Zr3Fe2Ir (P4/mmm)

The starting structure is a guess, made by putting other elements into a known structure and scaling its cell.

The geometry is from r2SCAN (our DFT code, 500 eV cutoff) under symmetry constraints. Single-point runs followed with the hybrid HSE06 (our DFT code). Values from PBEsol (our DFT code) and the machine-learned potential PET-OMat-S follow a separate relaxation.

Computing times, on virtual CPUs of a shared Intel Xeon server
Method | k-points | One run
r2SCAN (our DFT code) | 11×11×4 | 84 s on 1 CPU
r2SCAN (VASP) | 11×11×4 | not given
PBEsol (our DFT code) | 11×11×4 | 46 s on 1 CPU
r2SCAN (our DFT code, second run) | 11×11×4 | 55 s on 1 CPU
HSE06 (our DFT code) | 10×10×4 | 84 s on 8 CPUs
HISS (our DFT code) | 10×10×4 | 95 s on 8 CPUs
PET-OMat-S | n/a | under 1 s on 1 CPU
PBEsol+DMFT (w2dynamics) | 12×12×4 | not given
One run is the wall time to compute the 6-atom cell from scratch, at fixed geometry with those k-points, plus any analysis of its bands, orbitals and charges, which differs between methods. DMFT's k-points and times are for primitive cells, which can have fewer atoms, and one run covers its bands and all the iterations of its loop.

r2SCAN tends to overstate a metal's moments. HSE06 tends to make a metal's bands too wide and its moments too large, so a GGA is often nearer to measurement. The density of states is a broadened average over interpolated bands, and can be 20% or more from the value at the Fermi level itself. The spins were started parallel, and another order may lie lower.

The crystal is tetragonal (P4/mmm). Its primitive cell in fractional coordinates:
a, b, c = 3.219, 3.219, 9.796 Å; α, β, γ = 90°, 90°, 90°
Fe 0.5 0.5 0.1693
Fe 0.5 0.5 0.8307
Zr 0 0 0
Zr 0 0 0.3251
Zr 0 0 0.6749
Ir 0.5 0.5 0.5

Property | r2SCAN | HSE06 | PBEsol | PET-OMat-S
Formation energy (eV/atom) | −0.363 | n/a | −0.427 | −0.432
Spin moment per atom (μB) | 0.21 | 0.40 | 0.15 | n/a
Volume per atom (Å³) | 16.92 | n/a | 16.10 | 16.72
Bulk modulus (GPa) | n/a | n/a | 175 | 155
Density of states at E_F (states/eV per atom) | 0.62 | 0.47 | 0.63 | n/a
Shear modulus (GPa) | n/a | n/a | 50 | 52
Debye temperature from elasticity (K) | n/a | n/a | 298 | 306
Highest phonon at Γ (cm⁻¹) | n/a | n/a | 243 | 230

It has no band gap in r2SCAN, and the states at the Fermi level are mainly Fe d and Zr d. It has none in HSE06 or HISS either. Dynamical mean-field theory (PBEsol+DMFT in w2dynamics; U = 6.6 eV and J = 0.82 eV on Fe d) describes the paramagnet at 600 K. Such results depend on U and J. The paramagnet is a Fermi liquid. It has a mass enhancement of 1.8 and no large unscreened d moment.

At 0 K, PBEsol finds no imaginary vibration at the zone centre.